Relaxed structures from a DFT study of an interstitial O2 molecule in amorphous In-Ga oxide (In:Ga = 1:2)

They can include metastable forms and reference structures, such as a clean host or a free molecule. Learned potentials proposed many of the starting structures, and made any amorphous part.

A periodic cell (Ga48In24O110, net moment 2 μB), relaxed in r2SCAN:
182
Lattice="12.9683 0 0 0 12.9683 0 0 0 12.9683" pbc="T T T"
O 6.896 4.755 0.116
O 11.12 10.237 0.112
In 8.603 6.026 0.257
O 3.882 10.96 0.439
In 10.255 3.209 0.506
O 10.301 7.213 0.577
Ga 4.869 12.425 0.571
Ga 4.422 2.408 0.714
In 3.759 5.804 0.748
O 12.178 4.945 0.815
Ga 1.116 11.731 0.785
Ga 8.096 0.457 0.924
O 9.362 12.092 0.859
O 1.072 9.921 1.044
Ga 12.384 1.265 1.105
Ga 0.886 4.182 1.093
O 5.469 8.654 1.126
O 2.025 0.201 1.286
O 12.41 12.404 1.281
Ga 7.355 9.103 1.402
Ga 11.741 6.601 1.548
O 6.067 2.264 1.627
Ga 6.824 3.975 1.726
O 8.877 4.292 1.707
Ga 11.017 11.173 1.735
O 7.738 7.231 1.815
O 10.749 1.741 1.851
O 0.492 2.584 1.984
O 3.108 7.439 1.985
O 3.316 2.457 2.186
O 2.081 5.059 2.19
O 5.063 5.147 2.303
O 6.607 10.737 2.42
O 4.668 12.925 2.393
O 0.115 7.336 2.55
Ga 4.44 8.492 2.631
O 8.848 9.406 2.606
Ga 2.91 0.748 2.729
O 7.969 0.518 2.803
Ga 0.499 9.307 2.789
O 11.705 9.783 2.932
O 10.508 6.296 3.047
Ga 1.792 6.78 3.196
Ga 9.019 7.654 3.175
In 8.357 11.362 3.349
Ga 5.204 11.406 3.375
O 10.397 11.91 3.384
O 1.259 10.986 3.512
In 6.142 1.371 3.631
In 3.546 4.082 3.562
O 7.019 4.158 3.57
In 10.208 1.039 3.71
O 4.063 10.027 3.678
In 9.091 4.6 3.763
Ga 6.197 5.921 3.754
Ga 0.255 2.613 3.85
O 5.535 7.701 3.873
O 1.691 8.493 4.048
O 12.408 1.012 4.145
O 8.033 6.447 4.354
O 2.49 0.417 4.483
O 9.887 2.92 4.534
O 12.385 4.101 4.499
O 4.409 2.398 4.654
O 2.437 5.664 4.654
Ga 11.303 6.603 4.71
O 5.84 12.442 4.74
Ga 2.355 10.07 4.783
O 1.815 3.064 4.887
O 10.07 8.034 4.938
In 10.913 10.084 4.878
In 0.581 12.431 4.855
O 4.997 5.181 5.008
O 8.884 10.643 5.236
O 0.012 6.527 5.302
O 7.018 2.092 5.368
Ga 0.871 4.801 5.488
O 9.576 0.447 5.672
In 5.341 8.702 5.666
Ga 2.961 1.71 5.791
O 10.219 5.522 5.81
In 5.604 3.459 6.043
Ga 8.832 6.912 6.126
O 12.494 9.203 6.061
O 3.396 9.258 6.096
In 10.94 3.555 6.247
Ga 3.624 5.977 6.227
O 1.523 11.144 6.213
O 11.875 11.75 6.223
O 7.475 8.276 6.356
Ga 8.268 1.452 6.484
Ga 0.556 7.743 6.624
Ga 7.896 10.048 6.605
Ga 10.992 0.284 6.823
O 6.085 10.389 6.761
In 5.402 12.336 6.821
O 11.95 1.845 6.941
O 4.894 7.124 6.923
O 4.416 1.185 7.11
O 3.753 4.296 7.103
O 2.008 6.575 7.051
O 1.723 1.212 7.216
O 0.22 4.159 7.158
O 7.74 5.768 7.153
O 9.164 2.811 7.319
Ga 0.03 10.556 7.36
O 7.337 0.191 7.589
Ga 2.992 9.78 7.788
O 3.598 11.547 7.879
Ga 0.462 2.398 8.031
O 6.132 3.306 8.025
O 9.673 7.745 7.953
O 8.89 10.596 8.048
O 12.555 6.926 8.109
In 6.62 7.238 8.11
O 1.264 9.103 8.085
In 8.053 4.172 8.389
Ga 2.282 12.775 8.364
O 10.159 0.094 8.459
In 1.211 5.414 8.64
Ga 4.61 4.563 8.722
Ga 10.836 6.572 8.74
O 11.782 9.757 8.746
Ga 8.498 12.271 8.714
O 0.694 11.826 8.825
O 10.103 4.918 8.88
Ga 9.987 9.353 8.86
In 5.025 1.605 9.118
O 4.082 8.91 9.058
O 5.781 5.849 9.341
O 7.062 8.856 9.331
O 1.379 3.401 9.432
Ga 0.025 8.396 9.499
O 12.569 1.532 9.6
O 3.124 5.465 9.594
Ga 5.543 9.919 9.617
O 5.917 11.708 9.606
O 3.125 0.644 9.835
Ga 10.927 0.79 9.996
O 4.563 3.323 10.108
O 1.188 7.065 10.257
O 2.636 10.637 10.344
O 9.811 2.237 10.4
O 7.723 3.987 10.433
O 11.464 7.247 10.407
In 3.368 7.369 10.412
O 6.619 1.299 10.477
Ga 10.359 4.057 10.477
O 12.211 4.268 10.616
Ga 0.026 11.492 10.566
O 8.477 12.258 10.574
O 9.523 9.349 10.66
O 3.595 11.197 10.829
O 11.317 12.205 10.914
Ga 0.125 2.637 10.998
O 0.193 9.653 11.007
Ga 6.699 12.521 11.048
Ga 8.019 2.333 11.127
In 2.844 3.852 11.095
Ga 7.559 8.686 11.212
In 6.225 5.376 11.293
O 5.678 9.386 11.386
O 7.752 6.903 11.475
Ga 2.52 0.606 11.627
In 12.857 5.917 11.679
O 1.705 2.225 11.892
O 4.535 6.495 11.921
O 1.226 12.221 11.869
In 9.604 11.163 11.979
O 9.885 4.684 12.094
In 10.938 8.467 12.07
O 2.874 8.6 12.086
O 11.982 2.149 12.481
O 1.601 4.938 12.466
Ga 1.121 8.909 12.483
O 4.145 0.889 12.577
Ga 4.45 9.371 12.732
O 8.042 9.647 12.731
O 8.499 1.911 12.846
O 4.144 3.923 12.78
O 12.829 7.614 12.849
O 6.622 12.562 12.907

A periodic cell (Ga48In24O110, net moment 2 μB), relaxed in HSE06:
182
Lattice="12.9683 0 0 0 12.9683 0 0 0 12.9683" pbc="T T T"
O 6.866 4.8 0.141
O 11.11 10.236 0.106
In 8.611 6.018 0.277
O 3.906 10.942 0.447
In 10.192 3.159 0.491
O 10.315 7.198 0.559
Ga 4.852 12.427 0.563
Ga 4.4 2.405 0.734
O 12.198 4.978 0.804
In 3.782 5.79 0.763
Ga 1.103 11.747 0.769
O 9.367 12.102 0.821
Ga 8.072 0.427 0.913
O 1.063 9.941 1.031
Ga 12.373 1.285 1.096
Ga 0.883 4.201 1.095
O 5.489 8.656 1.144
O 2.024 0.192 1.301
O 12.404 12.424 1.263
Ga 7.377 9.102 1.404
Ga 11.747 6.607 1.549
O 6.042 2.276 1.651
Ga 6.798 3.983 1.731
O 8.865 4.281 1.7
Ga 11.017 11.189 1.72
O 10.74 1.744 1.849
O 7.766 7.239 1.818
O 0.476 2.6 1.979
O 3.138 7.423 1.995
O 3.307 2.446 2.211
O 2.086 5.062 2.191
O 5.049 5.134 2.329
O 4.666 12.915 2.387
O 0.129 7.351 2.531
O 6.627 10.723 2.453
Ga 4.462 8.482 2.643
O 8.859 9.402 2.618
Ga 2.913 0.733 2.737
O 7.94 0.49 2.786
Ga 0.51 9.316 2.777
O 11.724 9.822 2.942
O 10.512 6.297 3.048
Ga 1.802 6.783 3.189
Ga 9.021 7.651 3.191
Ga 5.21 11.402 3.37
In 8.37 11.351 3.359
O 10.381 11.927 3.356
O 1.279 10.981 3.508
In 6.136 1.36 3.635
In 3.535 4.075 3.572
O 7.025 4.177 3.564
In 10.217 1.039 3.702
In 9.084 4.603 3.741
O 4.079 10.018 3.677
Ga 0.256 2.609 3.846
Ga 6.19 5.906 3.787
O 5.537 7.685 3.894
O 1.697 8.496 4.034
O 12.412 1.008 4.148
O 8.042 6.44 4.364
O 2.471 0.418 4.484
O 9.876 2.924 4.5
O 12.38 4.083 4.516
O 4.394 2.393 4.67
O 2.433 5.66 4.656
Ga 11.296 6.582 4.718
O 5.798 12.457 4.739
Ga 2.365 10.062 4.779
In 0.577 12.411 4.831
O 1.811 3.062 4.874
O 10.077 8.021 4.942
In 10.926 10.062 4.878
O 4.993 5.156 5.026
O 8.917 10.639 5.238
O 0.007 6.523 5.299
O 7.003 2.092 5.364
Ga 0.869 4.797 5.484
O 9.59 0.473 5.664
In 5.351 8.701 5.67
Ga 2.945 1.704 5.787
O 10.219 5.507 5.813
In 5.577 3.432 6.064
Ga 8.838 6.903 6.135
O 12.493 9.202 6.063
O 3.415 9.269 6.093
In 10.915 3.534 6.211
Ga 3.625 5.974 6.234
O 1.519 11.139 6.194
O 11.884 11.758 6.212
O 7.487 8.271 6.366
Ga 8.26 1.45 6.474
Ga 0.544 7.735 6.628
Ga 7.916 10.039 6.598
O 6.11 10.398 6.705
Ga 11.006 0.293 6.812
In 5.403 12.328 6.818
O 11.945 1.867 6.943
O 4.905 7.124 6.914
O 2.015 6.595 7.046
O 4.422 1.17 7.124
O 3.756 4.311 7.126
O 1.734 1.237 7.234
O 0.267 4.169 7.159
O 7.76 5.777 7.185
O 9.146 2.822 7.3
Ga 0.04 10.558 7.352
O 7.351 0.17 7.569
Ga 2.996 9.773 7.784
O 3.593 11.544 7.867
Ga 0.465 2.424 8.034
O 6.128 3.313 8.029
O 9.701 7.744 7.954
O 12.564 6.92 8.117
In 6.616 7.228 8.107
O 1.266 9.109 8.077
O 8.892 10.582 8.052
O 10.165 0.102 8.444
In 8.053 4.168 8.395
Ga 2.288 12.78 8.357
In 1.238 5.43 8.63
Ga 4.614 4.569 8.742
O 11.791 9.758 8.741
Ga 8.514 12.264 8.699
Ga 10.846 6.569 8.755
O 0.7 11.835 8.815
O 10.085 4.932 8.916
Ga 10.001 9.347 8.863
In 5.006 1.613 9.118
O 4.072 8.907 9.071
O 7.058 8.827 9.34
O 5.786 5.852 9.353
O 1.353 3.437 9.451
Ga 0.033 8.404 9.498
O 12.555 1.566 9.597
O 3.13 5.477 9.607
Ga 5.546 9.887 9.638
O 5.919 11.668 9.615
O 3.128 0.635 9.832
Ga 10.925 0.802 9.982
O 4.527 3.312 10.1
O 1.196 7.072 10.252
O 6.61 1.281 10.449
O 9.798 2.236 10.4
O 7.69 3.975 10.428
O 11.477 7.266 10.407
In 3.366 7.367 10.434
O 2.654 10.663 10.352
Ga 10.352 4.058 10.495
Ga 0.03 11.502 10.551
O 8.479 12.249 10.557
O 12.19 4.29 10.653
O 9.534 9.35 10.662
O 3.599 11.192 10.844
O 11.322 12.214 10.892
Ga 0.109 2.662 11
O 0.218 9.671 10.993
Ga 6.703 12.509 11.029
Ga 8 2.323 11.111
In 2.835 3.864 11.102
Ga 7.571 8.681 11.22
In 6.252 5.415 11.301
O 5.681 9.343 11.396
O 7.778 6.905 11.496
Ga 2.51 0.626 11.614
In 12.878 5.935 11.681
O 1.691 2.234 11.875
O 4.53 6.48 11.931
O 1.229 12.234 11.858
In 9.616 11.166 11.959
O 9.834 4.643 12.109
In 10.94 8.466 12.074
O 2.881 8.604 12.093
O 11.96 2.155 12.477
O 1.596 4.937 12.462
Ga 1.126 8.925 12.475
O 4.123 0.894 12.59
Ga 4.465 9.357 12.748
O 8.047 9.652 12.729
O 8.456 1.891 12.835
O 4.114 3.911 12.798
O 12.835 7.635 12.83
O 6.6 12.559 12.886

A periodic cell (Ga48In24O110, charge -1, net moment 1 μB), relaxed in r2SCAN:
182
Lattice="12.9683 0 0 0 12.9683 0 0 0 12.9683" pbc="T T T"
O 11.084 10.207 0.104
O 6.864 4.777 0.203
In 8.592 6.002 0.266
In 10.37 3.137 0.507
O 10.269 7.192 0.601
O 3.804 10.98 0.604
Ga 4.823 12.452 0.599
In 3.748 5.872 0.75
Ga 4.416 2.505 0.773
O 12.157 4.97 0.822
Ga 1.147 11.738 0.755
Ga 8.053 0.41 0.934
O 9.314 12.038 0.894
Ga 0.867 4.216 1.116
O 5.433 8.683 1.127
O 1.07 9.934 1.066
Ga 12.567 1.217 1.195
O 12.373 12.337 1.157
O 1.714 0.332 1.445
Ga 7.317 9.072 1.425
O 6.066 2.225 1.639
Ga 7.105 3.757 1.647
Ga 11.715 6.614 1.579
O 8.983 4.197 1.721
Ga 11.007 11.174 1.722
O 10.851 1.673 1.859
O 7.698 7.178 1.857
O 3.042 7.541 1.933
O 0.489 2.68 2.076
O 3.288 2.525 2.22
O 2.053 5.133 2.171
O 4.902 5.271 2.363
O 6.576 10.758 2.445
O 4.577 12.95 2.426
O 0.081 7.357 2.568
Ga 4.391 8.54 2.632
O 8.784 9.379 2.641
Ga 2.86 0.815 2.74
O 7.959 0.528 2.815
Ga 0.474 9.34 2.805
O 11.664 9.764 2.918
O 10.479 6.282 3.07
Ga 1.779 6.818 3.173
Ga 8.985 7.639 3.214
In 8.352 11.368 3.346
O 7.009 4.191 3.449
Ga 5.167 11.433 3.386
O 10.404 11.909 3.391
In 3.533 4.146 3.582
Ga 6.176 5.947 3.633
O 1.19 11.01 3.598
In 10.236 1.043 3.718
In 6.118 1.383 3.658
O 4.033 10.055 3.728
In 9.071 4.596 3.804
O 5.52 7.742 3.845
Ga 0.261 2.68 3.929
O 1.677 8.52 4.036
O 12.436 1.053 4.169
O 8.009 6.428 4.379
O 2.481 0.474 4.503
O 9.924 2.932 4.54
O 12.394 4.163 4.574
O 2.451 5.726 4.639
O 4.423 2.457 4.666
Ga 11.272 6.591 4.735
O 5.82 12.486 4.735
Ga 2.317 10.08 4.82
In 10.914 10.088 4.878
O 1.825 3.137 4.965
O 5.053 5.244 5.018
O 10.048 8.031 4.958
In 0.591 12.497 4.955
O 8.889 10.638 5.233
O 7.069 2.179 5.326
O 12.951 6.575 5.312
Ga 0.881 4.885 5.588
O 9.538 0.455 5.662
In 5.295 8.68 5.658
Ga 2.974 1.758 5.807
O 10.191 5.519 5.844
In 5.657 3.534 6.018
O 3.333 9.212 6.121
O 12.492 9.22 6.074
Ga 3.619 5.968 6.217
Ga 8.797 6.89 6.152
In 10.943 3.548 6.288
O 1.531 11.168 6.285
O 11.854 11.753 6.271
O 7.442 8.247 6.376
Ga 8.248 1.472 6.496
Ga 7.881 10.022 6.579
O 6.072 10.388 6.63
Ga 0.513 7.736 6.67
In 5.411 12.33 6.813
Ga 10.882 0.231 6.885
O 11.877 1.781 6.981
O 1.901 6.398 7.012
O 4.824 7.139 6.973
O 4.368 1.155 7.084
O 3.779 4.287 7.087
O 1.662 1.176 7.17
O 0.112 4.122 7.204
O 7.7 5.737 7.17
O 9.143 2.831 7.342
Ga 0.012 10.551 7.391
O 7.282 0.242 7.561
Ga 2.973 9.751 7.822
O 3.636 11.507 7.904
Ga 0.408 2.342 8.039
O 6.129 3.268 8.007
O 9.638 7.731 7.972
O 8.831 10.573 8.049
O 12.507 6.905 8.14
In 6.577 7.217 8.127
O 1.245 9.033 8.089
Ga 2.3 12.754 8.309
In 8.014 4.167 8.448
O 9.995 0.032 8.494
Ga 4.573 4.573 8.727
In 1.131 5.362 8.703
Ga 10.786 6.562 8.778
O 11.761 9.73 8.752
Ga 8.245 12.179 8.81
O 10.05 4.912 8.944
Ga 9.954 9.359 8.855
O 0.76 11.767 8.852
In 5.043 1.651 9.056
O 4.026 8.873 9.095
O 1.364 3.354 9.42
O 5.825 5.765 9.35
O 6.956 8.782 9.391
O 6.345 11.57 9.392
Ga 12.963 8.38 9.532
O 12.523 1.49 9.611
O 3.092 5.455 9.595
O 3.113 0.757 9.695
Ga 5.465 9.94 9.676
Ga 10.875 0.708 9.971
O 4.575 3.341 10.119
O 1.14 7.023 10.28
O 11.425 7.231 10.44
In 3.307 7.364 10.433
O 6.541 1.235 10.493
O 9.816 2.177 10.472
O 7.692 3.889 10.489
Ga 10.346 4.002 10.507
O 3.914 11.101 10.46
O 12.203 4.222 10.623
O 9.482 9.347 10.65
Ga 0.095 11.488 10.593
O 8.447 12.351 10.703
O 11.358 12.162 10.91
Ga 0.145 2.576 11.006
O 0.243 9.649 10.995
Ga 8.003 2.208 11.142
In 2.833 3.812 11.102
Ga 6.556 12.437 11.066
Ga 7.506 8.647 11.241
O 4.404 12.097 11.17
In 6.178 5.288 11.332
Ga 2.669 0.547 11.51
O 7.709 6.852 11.496
O 5.722 9.516 11.475
In 12.797 5.887 11.717
O 1.76 2.133 11.821
O 1.383 12.153 11.846
O 4.532 6.522 11.907
In 9.581 11.155 11.981
O 9.891 4.636 12.129
In 10.867 8.447 12.085
O 2.861 8.676 12.052
O 1.556 4.884 12.448
Ga 1.105 8.915 12.505
O 12.117 2.153 12.569
Ga 4.407 9.462 12.749
O 4.059 0.974 12.754
O 4.162 3.984 12.771
O 8.086 9.541 12.771
O 8.449 1.918 12.912
O 12.803 7.621 12.851
O 6.576 12.55 12.951

A periodic cell (Ga48In24O110, charge -1, net moment 1 μB), relaxed in HSE06:
182
Lattice="12.9683 0 0 0 12.9683 0 0 0 12.9683" pbc="T T T"
O 11.095 10.228 0.096
O 6.832 4.817 0.178
In 8.598 5.996 0.291
In 10.168 3.083 0.498
O 10.29 7.186 0.582
O 3.858 10.934 0.616
Ga 4.797 12.444 0.575
Ga 4.371 2.473 0.802
O 12.199 5.018 0.81
In 3.823 5.839 0.774
Ga 1.126 11.758 0.754
Ga 8.03 0.381 0.923
O 9.331 12.054 0.864
O 1.061 9.954 1.049
Ga 12.446 1.273 1.142
Ga 0.876 4.229 1.108
O 5.472 8.661 1.139
O 12.376 12.396 1.179
O 1.832 0.271 1.426
Ga 7.359 9.077 1.418
Ga 11.734 6.628 1.571
O 6.018 2.304 1.697
O 8.854 4.235 1.721
Ga 11.01 11.192 1.712
Ga 6.836 3.97 1.754
O 7.744 7.204 1.849
O 10.776 1.711 1.869
O 0.461 2.66 2.021
O 3.13 7.466 1.981
O 2.091 5.107 2.174
O 3.265 2.491 2.263
O 5.032 5.162 2.353
O 4.614 12.939 2.411
O 0.117 7.368 2.543
O 6.608 10.714 2.485
Ga 4.442 8.534 2.643
O 8.833 9.384 2.634
O 7.923 0.486 2.796
Ga 2.885 0.765 2.766
Ga 0.498 9.341 2.791
O 11.699 9.806 2.929
O 10.498 6.288 3.066
Ga 1.8 6.806 3.175
Ga 9.008 7.645 3.216
Ga 5.187 11.424 3.374
In 8.371 11.35 3.354
O 10.393 11.924 3.369
In 3.526 4.115 3.596
O 7.018 4.208 3.586
O 1.223 10.995 3.586
In 10.233 1.036 3.727
In 6.125 1.371 3.656
O 4.066 10.039 3.73
In 9.08 4.598 3.77
Ga 6.186 5.944 3.77
Ga 0.257 2.648 3.881
O 5.522 7.715 3.885
O 1.702 8.514 4.019
O 12.429 1.033 4.157
O 8.034 6.446 4.387
O 2.471 0.445 4.52
O 9.901 2.928 4.514
O 12.379 4.121 4.544
O 4.399 2.439 4.689
O 2.426 5.691 4.653
Ga 11.275 6.572 4.74
O 5.78 12.492 4.734
Ga 2.332 10.07 4.819
O 1.805 3.102 4.926
In 10.931 10.065 4.877
In 0.579 12.462 4.915
O 4.996 5.206 5.037
O 10.072 8.02 4.96
O 8.922 10.625 5.231
O 12.954 6.547 5.318
O 7.024 2.134 5.355
Ga 0.858 4.836 5.541
O 9.55 0.467 5.665
In 5.303 8.704 5.668
Ga 2.952 1.734 5.81
O 10.197 5.499 5.835
In 5.616 3.491 6.041
O 3.356 9.238 6.128
O 12.501 9.21 6.068
In 10.923 3.522 6.247
Ga 3.602 5.973 6.242
Ga 8.819 6.894 6.162
O 1.519 11.162 6.258
O 11.86 11.754 6.257
O 7.462 8.252 6.381
Ga 8.24 1.454 6.499
Ga 7.904 10.02 6.576
O 6.102 10.404 6.596
Ga 0.512 7.727 6.671
In 5.41 12.331 6.807
Ga 10.899 0.234 6.881
O 4.853 7.138 6.938
O 11.878 1.799 6.976
O 1.938 6.483 7.041
O 4.371 1.149 7.107
O 3.761 4.303 7.119
O 1.679 1.206 7.203
O 0.159 4.135 7.178
O 7.725 5.752 7.189
O 9.13 2.833 7.319
Ga 0.025 10.55 7.379
O 7.292 0.209 7.552
Ga 2.977 9.759 7.83
O 3.629 11.517 7.893
Ga 0.409 2.37 8.042
O 6.113 3.289 8.017
O 9.675 7.731 7.966
O 8.847 10.563 8.049
O 12.522 6.899 8.145
In 6.58 7.214 8.111
O 1.246 9.062 8.088
Ga 2.304 12.764 8.321
In 8.021 4.162 8.431
O 10.002 0.036 8.481
In 1.165 5.387 8.677
O 11.773 9.733 8.742
Ga 4.568 4.578 8.751
Ga 10.803 6.561 8.793
O 0.758 11.788 8.841
Ga 8.254 12.164 8.804
Ga 9.973 9.354 8.855
O 10.033 4.932 8.973
In 5.006 1.66 9.069
O 4.025 8.872 9.104
O 5.805 5.793 9.347
O 1.328 3.399 9.432
O 6.971 8.757 9.386
O 6.365 11.528 9.403
Ga 0.009 8.393 9.528
O 12.498 1.533 9.605
O 3.091 5.466 9.615
O 3.104 0.74 9.728
Ga 5.481 9.909 9.683
Ga 10.863 0.73 9.96
O 4.53 3.331 10.121
O 1.152 7.04 10.274
O 9.785 2.194 10.438
O 11.441 7.261 10.437
O 6.532 1.218 10.45
O 7.663 3.893 10.461
Ga 10.331 4.013 10.524
In 3.312 7.362 10.453
O 3.948 11.098 10.497
Ga 0.094 11.503 10.575
O 12.173 4.26 10.651
O 9.503 9.356 10.651
O 8.452 12.346 10.689
O 11.361 12.182 10.892
Ga 0.094 2.614 11.011
O 0.272 9.673 10.976
Ga 7.972 2.21 11.102
In 2.812 3.824 11.113
Ga 6.564 12.432 11.051
Ga 7.538 8.656 11.234
O 4.446 12.076 11.176
In 6.235 5.367 11.307
Ga 2.621 0.58 11.532
O 7.763 6.871 11.508
O 5.729 9.448 11.467
In 12.821 5.914 11.718
O 1.702 2.155 11.821
O 1.363 12.168 11.844
O 4.534 6.498 11.916
In 9.599 11.17 11.964
O 9.836 4.608 12.146
In 10.878 8.459 12.091
O 2.876 8.656 12.075
O 1.544 4.887 12.436
O 11.996 2.161 12.528
Ga 1.118 8.941 12.486
O 4.048 0.974 12.736
O 4.09 3.952 12.817
O 12.812 7.656 12.828
Ga 4.439 9.425 12.759
O 8.093 9.571 12.758
O 8.422 1.855 12.854
O 6.556 12.55 12.937

A periodic cell (Ga48In24O110, charge -2), relaxed in r2SCAN:
182
Lattice="12.9683 0 0 0 12.9683 0 0 0 12.9683" pbc="T T T"
O 11.14 10.281 0.095
O 6.644 5.119 0.316
In 8.612 6.087 0.299
In 10.12 3.165 0.433
Ga 4.607 12.492 0.427
O 10.315 7.246 0.601
Ga 4.411 2.566 0.715
In 4.532 6.108 0.738
Ga 0.996 11.756 0.681
O 12.091 4.944 0.847
O 9.352 12.099 0.819
Ga 7.989 0.376 0.873
O 1.054 9.949 1.023
Ga 12.254 1.291 1.083
Ga 0.806 4.162 1.126
O 5.426 8.354 1.146
O 2.3 12.892 1.143
O 4.294 10.805 1.169
O 12.388 12.451 1.345
Ga 7.421 9.081 1.453
Ga 11.75 6.614 1.563
O 6.033 2.396 1.654
O 8.805 4.321 1.662
Ga 10.932 11.164 1.745
O 10.649 1.784 1.845
Ga 6.831 4.045 1.813
O 7.801 7.26 1.891
O 0.437 2.502 1.97
O 3.159 7.258 2.004
O 3.191 2.504 2.105
O 4.671 0.089 2.332
O 1.734 4.959 2.467
O 5.065 5.135 2.502
O 6.667 10.532 2.468
Ga 2.883 0.769 2.624
O 0.09 7.391 2.56
O 8.978 9.44 2.636
Ga 4.391 8.412 2.715
O 7.919 0.481 2.756
Ga 0.522 9.328 2.776
O 11.738 9.85 2.948
Ga 5.081 11.307 2.995
O 10.525 6.292 3.082
Ga 1.761 6.728 3.192
Ga 9.071 7.702 3.249
O 10.325 11.922 3.381
In 3.443 4.099 3.52
In 8.271 11.365 3.453
In 6.071 1.292 3.563
O 7.093 4.199 3.65
O 1.268 10.97 3.555
In 10.139 1.042 3.695
In 9.14 4.644 3.745
Ga 0.189 2.621 3.835
O 4.124 9.938 3.808
Ga 6.234 5.889 3.965
O 5.513 7.635 3.957
O 1.773 8.485 3.962
O 12.336 1.021 4.161
O 2.391 0.453 4.366
O 8.088 6.485 4.41
O 9.858 2.935 4.517
O 12.337 4.102 4.532
O 5.818 12.289 4.52
O 4.322 2.413 4.571
O 2.498 5.663 4.739
Ga 11.344 6.587 4.748
Ga 2.346 10.054 4.817
In 0.531 12.437 4.843
O 1.744 3.058 4.884
In 10.916 10.09 4.879
O 10.133 8.041 4.976
O 5.079 5.16 5.213
O 6.918 1.991 5.323
O 0.071 6.528 5.3
O 8.895 10.619 5.279
Ga 0.875 4.772 5.495
O 9.519 0.462 5.641
Ga 2.878 1.691 5.713
In 5.273 8.755 5.669
O 10.262 5.54 5.867
O 12.559 9.192 6.041
In 5.494 3.314 6.074
Ga 8.861 6.927 6.183
O 3.298 9.216 6.169
O 1.516 11.206 6.23
O 11.831 11.731 6.232
In 10.883 3.534 6.263
Ga 3.646 5.96 6.301
O 7.473 8.27 6.39
Ga 8.201 1.447 6.474
Ga 7.877 10.039 6.64
In 5.417 12.359 6.61
Ga 0.586 7.722 6.671
O 6.073 10.406 6.675
Ga 10.887 0.241 6.837
O 4.35 1.174 6.979
O 11.856 1.815 6.974
O 4.822 7.212 7.022
O 1.641 1.182 7.141
O 7.746 5.775 7.146
O 2.015 6.559 7.127
O 0.209 4.134 7.167
O 3.686 4.267 7.185
O 9.058 2.846 7.289
Ga 0.036 10.539 7.356
O 7.28 0.168 7.489
Ga 2.987 9.807 7.859
O 3.647 11.56 7.858
Ga 0.416 2.37 8.03
O 6.075 3.152 8.036
O 9.689 7.74 7.962
O 12.545 6.897 8.136
In 6.592 7.227 8.109
O 1.258 9.083 8.11
O 8.904 10.577 8.052
Ga 2.263 12.743 8.265
O 9.991 0.066 8.439
In 7.918 4.177 8.404
In 1.236 5.371 8.679
O 11.794 9.736 8.745
Ga 4.562 4.505 8.788
Ga 10.816 6.539 8.762
O 0.724 11.764 8.8
Ga 8.265 12.185 8.8
O 10.001 4.925 8.9
Ga 9.997 9.358 8.859
In 4.915 1.551 9.089
O 5.982 5.602 9.227
O 3.962 9.069 9.259
O 1.353 3.384 9.445
O 6.891 8.746 9.443
O 6.572 11.463 9.383
Ga 0.026 8.362 9.512
O 12.525 1.503 9.581
O 3.017 0.708 9.695
O 3.158 5.474 9.679
Ga 5.465 10.04 9.797
Ga 10.872 0.729 9.923
O 4.523 3.268 10.165
O 1.173 7.033 10.303
O 6.537 1.195 10.367
O 9.803 2.186 10.397
O 11.434 7.237 10.426
O 7.743 3.837 10.484
Ga 10.267 4.02 10.468
In 3.323 7.418 10.472
Ga 0.015 11.443 10.513
O 12.123 4.221 10.578
O 9.521 9.377 10.651
O 4.733 11.819 10.702
O 8.492 12.487 10.712
O 11.298 12.143 10.823
Ga 8.005 2.088 11.031
Ga 0.111 2.608 10.99
O 0.238 9.619 10.988
Ga 6.554 12.433 11.053
In 2.824 3.8 11.199
In 6.363 5.309 11.232
Ga 7.5 8.646 11.249
Ga 2.599 0.473 11.533
O 7.845 6.861 11.45
O 5.722 9.479 11.559
In 12.746 5.859 11.696
O 4.762 6.61 11.729
O 1.688 2.082 11.829
O 3.736 11.727 11.76
O 1.11 12.213 11.812
In 9.598 11.194 11.932
O 9.829 4.71 12.088
In 10.92 8.495 12.079
O 2.919 8.68 12.166
O 1.378 4.726 12.418
O 4.17 1.148 12.541
O 11.903 2.152 12.458
Ga 1.129 8.89 12.492
O 8.389 1.882 12.826
O 12.827 7.596 12.839
O 8.124 9.53 12.768
O 4.1 4.146 12.867
Ga 4.476 9.462 12.886
O 6.5 12.551 12.935
